Relaxed structures: P-3m1 CaMg2N2(0001) on Fd-3m Si(111)

9 cells of CaMg2N2(0001) on 7 of Si(111), with [2-1-10] along [2-31]; the film is strained by −3.9% and −3.9% in the plane and +3.0% along its normal. The learned potential PET-MAD placed the film on the substrate, for up to three pairs of terminations. DFT then relaxed up to 6 Å on each side of the interface, with the rest of the substrate held and the rest of the film rigid, and the same atoms of each slab alone.

The interface (27 Ca, 7 H, 54 Mg, 54 N and 112 Si atoms), relaxed in r2SCAN+rVV10:
254
Lattice="-1.9202 9.9774 0 -7.6806 -6.6516 0 0 0 57.6" pbc="T T F"
H -5.749 -3.32 6.888
H -7.669 0.006 6.888
H -3.829 0.006 6.888
H -9.589 3.332 6.888
H -5.749 3.332 6.888
H -1.909 3.332 6.888
H -3.829 6.657 6.888
Si -5.752 -3.322 8.382
Si -7.672 0.004 8.382
Si -3.832 0.004 8.382
Si -9.592 3.33 8.382
Si -5.752 3.33 8.382
Si -1.911 3.33 8.382
Si -3.832 6.655 8.382
Si -7.673 -2.215 9.138
Si -3.833 -2.215 9.138
Si -5.753 1.111 9.138
Si -1.913 1.111 9.138
Si -7.673 4.437 9.138
Si -3.833 4.437 9.138
Si -1.912 7.763 9.138
Si -7.671 -2.214 11.487
Si -3.831 -2.214 11.487
Si -5.751 1.112 11.487
Si -1.911 1.112 11.487
Si -7.671 4.438 11.487
Si -3.831 4.438 11.487
Si -1.911 7.764 11.487
Si -7.671 -4.431 12.267
Si -5.751 -1.106 12.267
Si -1.911 -1.106 12.267
Si -7.671 2.22 12.267
Si -3.831 2.22 12.267
Si -5.751 5.546 12.267
Si -1.91 5.546 12.267
Si -7.681 -4.434 14.614
Si -5.76 -1.109 14.614
Si -1.92 -1.109 14.614
Si -7.681 2.217 14.614
Si -3.84 2.217 14.614
Si -5.76 5.543 14.614
Si -1.92 5.543 14.614
Si -5.76 -3.326 15.397
Si -7.681 0 15.397
Si -3.84 0 15.397
Si 0 0 15.397
Si -5.76 3.326 15.397
Si -1.92 3.326 15.397
Si -3.84 6.652 15.397
Si -5.76 -3.326 17.749
Si -7.681 0 17.749
Si -3.84 0 17.749
Si 0 0 17.749
Si -5.76 3.326 17.749
Si -1.92 3.326 17.749
Si -3.84 6.652 17.749
Si -7.681 -2.217 18.533
Si -3.84 -2.217 18.533
Si -5.76 1.109 18.533
Si -1.92 1.109 18.533
Si -7.681 4.434 18.533
Si -3.84 4.434 18.533
Si -1.92 7.76 18.533
Si -7.681 -2.217 20.885
Si -3.84 -2.217 20.885
Si -5.76 1.109 20.885
Si -1.92 1.109 20.885
Si -7.681 4.434 20.885
Si -3.84 4.434 20.885
Si -1.92 7.76 20.885
Si -7.681 -4.434 21.669
Si -5.76 -1.109 21.669
Si -1.92 -1.109 21.669
Si -7.681 2.217 21.669
Si -3.84 2.217 21.669
Si -5.76 5.543 21.669
Si -1.92 5.543 21.669
Si -7.681 -4.434 24.02
Si -5.76 -1.109 24.02
Si -1.92 -1.109 24.02
Si -7.681 2.217 24.02
Si -3.84 2.217 24.02
Si -5.76 5.543 24.02
Si -1.92 5.543 24.02
Si -5.76 -3.326 24.804
Si -7.681 0 24.804
Si -3.84 0 24.804
Si 0 0 24.804
Si -5.76 3.326 24.804
Si -1.92 3.326 24.804
Si -3.84 6.652 24.804
Si -5.778 -3.32 27.171
Si -7.684 0.002 27.164
Si -3.844 -0.003 27.169
Si -5.754 3.33 27.172
Si -1.921 3.322 27.164
Si -3.847 6.647 27.165
Si -1.926 9.96 27.172
Si -3.852 -2.221 27.944
Si -5.762 1.111 27.943
Si -1.92 1.101 27.94
Si -7.686 4.433 27.924
Si -7.695 -2.209 27.954
Si -3.832 4.434 27.955
Si -1.927 7.741 27.956
Si -7.706 -2.198 30.321
Si -3.852 -2.209 30.322
Si -5.74 1.102 30.321
Si -1.93 1.081 30.313
Si -7.683 4.427 30.297
Si -3.803 4.424 30.322
Si -1.936 7.715 30.324
Si -7.687 -4.439 30.975
Si -7.684 2.2 30.971
Si -5.752 5.532 30.97
Si -5.777 -1.105 31.089
Si -1.926 -1.136 31.092
Si -3.819 2.207 31.097
Si -1.925 5.532 31.3
N -1.933 5.529 33.029
Mg -7.512 -0.744 33.466
Mg -2.661 3.52 33.463
Mg -3.314 7.162 33.463
Mg -4.511 -1.84 33.639
Mg -1.946 0.335 33.638
Mg -5.107 1.469 33.637
Mg -7.067 -4.098 33.654
Mg -8.312 2.575 33.655
Mg -5.787 4.81 33.656
N -3.855 -0.014 34.439
N -7.056 1.058 34.425
N -1.328 2.223 34.427
N -5.104 6.655 34.423
N -6.453 -2.248 34.457
N -4.492 3.353 34.46
N -7.697 4.419 34.456
N -2.541 8.831 34.459
Ca -7.703 -5.93 35.942
Ca -5.137 -3.701 35.94
Ca -2.573 -1.493 35.945
Ca -5.778 -0.386 35.947
Ca -3.218 1.837 35.948
Ca -6.409 2.94 35.943
Ca -8.271 -2.688 36.004
Ca -8.933 0.826 36.005
Ca -3.965 5.148 36.005
N -7.067 -4.069 37.625
N -4.497 -1.86 37.642
N -7.707 -0.753 37.592
N -1.936 0.357 37.642
N -5.136 1.466 37.642
N -8.339 2.561 37.625
N -2.573 3.693 37.592
N -5.765 4.795 37.625
N -3.21 7 37.592
Mg -6.409 -2.224 38.195
Mg -3.857 -0.013 38.188
Mg -7.045 1.091 38.199
Mg -1.306 2.197 38.198
Mg -4.494 3.304 38.195
Mg -7.697 4.422 38.175
Mg -1.937 5.529 38.181
Mg -5.14 6.65 38.198
Mg -2.587 8.859 38.195
Mg -7.057 -4.077 39.958
Mg -4.497 -1.86 39.958
Mg -7.697 -0.752 39.958
Mg -1.936 0.357 39.958
Mg -5.137 1.466 39.958
Mg -8.337 2.574 39.958
Mg -2.576 3.683 39.958
Mg -5.777 4.791 39.958
Mg -3.216 7.009 39.958
N -6.417 -2.23 40.542
N -3.857 -0.012 40.542
N -7.057 1.096 40.542
N -1.297 2.205 40.542
N -4.497 3.313 40.542
N -7.697 4.422 40.542
N -1.937 5.531 40.542
N -5.137 6.639 40.542
N -2.577 8.856 40.542
Ca -7.697 -5.925 42.184
Ca -5.136 -3.708 42.184
Ca -8.336 -2.599 42.184
Ca -2.576 -1.49 42.184
Ca -5.776 -0.382 42.184
Ca -8.977 0.727 42.184
Ca -3.216 1.835 42.184
Ca -6.416 2.944 42.184
Ca -3.856 5.161 42.184
N -7.057 -4.077 43.829
N -4.497 -1.86 43.829
N -7.697 -0.751 43.829
N -1.937 0.357 43.829
N -5.137 1.466 43.829
N -8.337 2.575 43.829
N -2.577 3.683 43.829
N -5.777 4.792 43.829
N -3.217 7.009 43.829
Mg -6.417 -2.229 44.412
Mg -3.857 -0.012 44.412
Mg -7.057 1.097 44.412
Mg -1.296 2.205 44.412
Mg -4.497 3.314 44.412
Mg -7.697 4.423 44.412
Mg -1.936 5.531 44.412
Mg -5.137 6.64 44.412
Mg -2.577 8.857 44.412
Mg -7.056 -4.078 46.177
Mg -4.495 -1.861 46.177
Mg -7.696 -0.753 46.177
Mg -1.935 0.356 46.177
Mg -5.135 1.465 46.177
Mg -8.336 2.573 46.177
Mg -2.575 3.682 46.177
Mg -5.776 4.791 46.177
Mg -3.215 7.008 46.177
N -6.416 -2.231 46.742
N -3.855 -0.013 46.742
N -7.056 1.095 46.742
N -1.295 2.204 46.742
N -4.495 3.312 46.742
N -7.696 4.421 46.742
N -1.935 5.53 46.742
N -5.135 6.638 46.742
N -2.575 8.855 46.742
Ca -7.687 -5.921 48.403
Ca -5.127 -3.704 48.403
Ca -8.327 -2.596 48.403
Ca -2.567 -1.487 48.403
Ca -5.767 -0.378 48.403
Ca -8.967 0.73 48.403
Ca -3.207 1.839 48.403
Ca -6.407 2.947 48.403
Ca -3.847 5.165 48.403
N -7.053 -4.077 50.018
N -4.493 -1.859 50.018
N -7.693 -0.751 50.018
N -1.933 0.358 50.018
N -5.133 1.466 50.018
N -8.333 2.575 50.018
N -2.573 3.684 50.018
N -5.773 4.792 50.018
N -3.213 7.009 50.018
Mg -6.413 -2.228 50.655
Mg -3.853 -0.011 50.655
Mg -7.053 1.098 50.655
Mg -1.292 2.206 50.655
Mg -4.493 3.315 50.655
Mg -7.693 4.424 50.655
Mg -1.933 5.532 50.655
Mg -5.133 6.641 50.655
Mg -2.573 8.858 50.655

The strained slab of P-3m1 CaMg2N2(0001) alone (27 Ca, 54 Mg and 54 N atoms), relaxed in r2SCAN+rVV10:
135
Lattice="-1.9202 9.9774 0 -7.6806 -6.6516 0 0 0 30.24" pbc="T T F"
Mg -7.059 -4.079 6.661
Mg -4.499 -1.862 6.661
Mg -7.699 -0.753 6.661
Mg -1.939 0.355 6.661
Mg -5.139 1.464 6.661
Mg -8.339 2.573 6.661
Mg -2.579 3.681 6.661
Mg -5.779 4.79 6.661
Mg -3.219 7.007 6.661
N -6.419 -2.231 7.303
N -3.859 -0.014 7.302
N -7.059 1.095 7.303
N -1.299 2.203 7.303
N -4.499 3.312 7.303
N -7.699 4.42 7.302
N -1.939 5.529 7.303
N -5.139 6.638 7.303
N -2.579 8.855 7.303
Ca -7.699 -5.925 8.91
Ca -5.139 -3.708 8.909
Ca -8.339 -2.6 8.909
Ca -2.579 -1.491 8.909
Ca -5.779 -0.382 8.91
Ca -8.979 0.726 8.909
Ca -3.219 1.835 8.909
Ca -6.419 2.943 8.909
Ca -3.859 5.16 8.91
N -7.059 -4.077 10.545
N -4.499 -1.86 10.545
N -7.699 -0.751 10.545
N -1.939 0.357 10.545
N -5.139 1.466 10.544
N -8.339 2.575 10.545
N -2.579 3.683 10.545
N -5.779 4.792 10.544
N -3.219 7.009 10.545
Mg -6.419 -2.229 11.13
Mg -3.859 -0.012 11.13
Mg -7.059 1.097 11.13
Mg -1.298 2.205 11.13
Mg -4.499 3.314 11.13
Mg -7.699 4.422 11.13
Mg -1.938 5.531 11.13
Mg -5.139 6.64 11.13
Mg -2.579 8.857 11.13
Mg -7.059 -4.076 12.89
Mg -4.499 -1.859 12.89
Mg -7.699 -0.751 12.89
Mg -1.938 0.358 12.89
Mg -5.139 1.467 12.89
Mg -8.339 2.575 12.89
Mg -2.578 3.684 12.89
Mg -5.779 4.792 12.89
Mg -3.218 7.01 12.89
N -6.419 -2.228 13.475
N -3.859 -0.011 13.475
N -7.059 1.097 13.475
N -1.299 2.206 13.475
N -4.499 3.315 13.475
N -7.699 4.423 13.475
N -1.939 5.532 13.475
N -5.139 6.64 13.475
N -2.579 8.857 13.475
Ca -7.699 -5.924 15.116
Ca -5.138 -3.706 15.116
Ca -8.338 -2.598 15.116
Ca -2.578 -1.489 15.116
Ca -5.778 -0.381 15.116
Ca -8.979 0.728 15.116
Ca -3.218 1.837 15.116
Ca -6.418 2.945 15.116
Ca -3.858 5.162 15.116
N -7.059 -4.076 16.761
N -4.499 -1.859 16.761
N -7.699 -0.75 16.761
N -1.939 0.359 16.761
N -5.139 1.467 16.761
N -8.339 2.576 16.761
N -2.579 3.684 16.761
N -5.779 4.793 16.761
N -3.219 7.01 16.761
Mg -6.419 -2.228 17.345
Mg -3.859 -0.011 17.345
Mg -7.059 1.098 17.345
Mg -1.298 2.207 17.345
Mg -4.499 3.315 17.345
Mg -7.699 4.424 17.345
Mg -1.938 5.532 17.345
Mg -5.139 6.641 17.345
Mg -2.579 8.858 17.345
Mg -7.058 -4.077 19.109
Mg -4.497 -1.86 19.109
Mg -7.698 -0.751 19.109
Mg -1.937 0.357 19.109
Mg -5.137 1.466 19.109
Mg -8.338 2.574 19.109
Mg -2.577 3.683 19.109
Mg -5.777 4.792 19.109
Mg -3.217 7.009 19.109
N -6.417 -2.23 19.674
N -3.857 -0.012 19.674
N -7.058 1.096 19.674
N -1.297 2.205 19.674
N -4.497 3.313 19.674
N -7.698 4.422 19.674
N -1.937 5.531 19.674
N -5.137 6.639 19.674
N -2.577 8.856 19.674
Ca -7.689 -5.92 21.335
Ca -5.129 -3.703 21.335
Ca -8.329 -2.595 21.335
Ca -2.569 -1.486 21.335
Ca -5.769 -0.377 21.335
Ca -8.97 0.731 21.335
Ca -3.209 1.84 21.335
Ca -6.409 2.949 21.335
Ca -3.849 5.166 21.335
N -7.055 -4.075 22.951
N -4.495 -1.858 22.951
N -7.695 -0.75 22.951
N -1.935 0.359 22.951
N -5.135 1.468 22.951
N -8.335 2.576 22.951
N -2.575 3.685 22.951
N -5.775 4.793 22.951
N -3.215 7.01 22.951
Mg -6.415 -2.227 23.588
Mg -3.855 -0.01 23.588
Mg -7.055 1.099 23.588
Mg -1.294 2.208 23.588
Mg -4.495 3.316 23.588
Mg -7.695 4.425 23.588
Mg -1.935 5.533 23.588
Mg -5.135 6.642 23.588
Mg -2.575 8.859 23.588
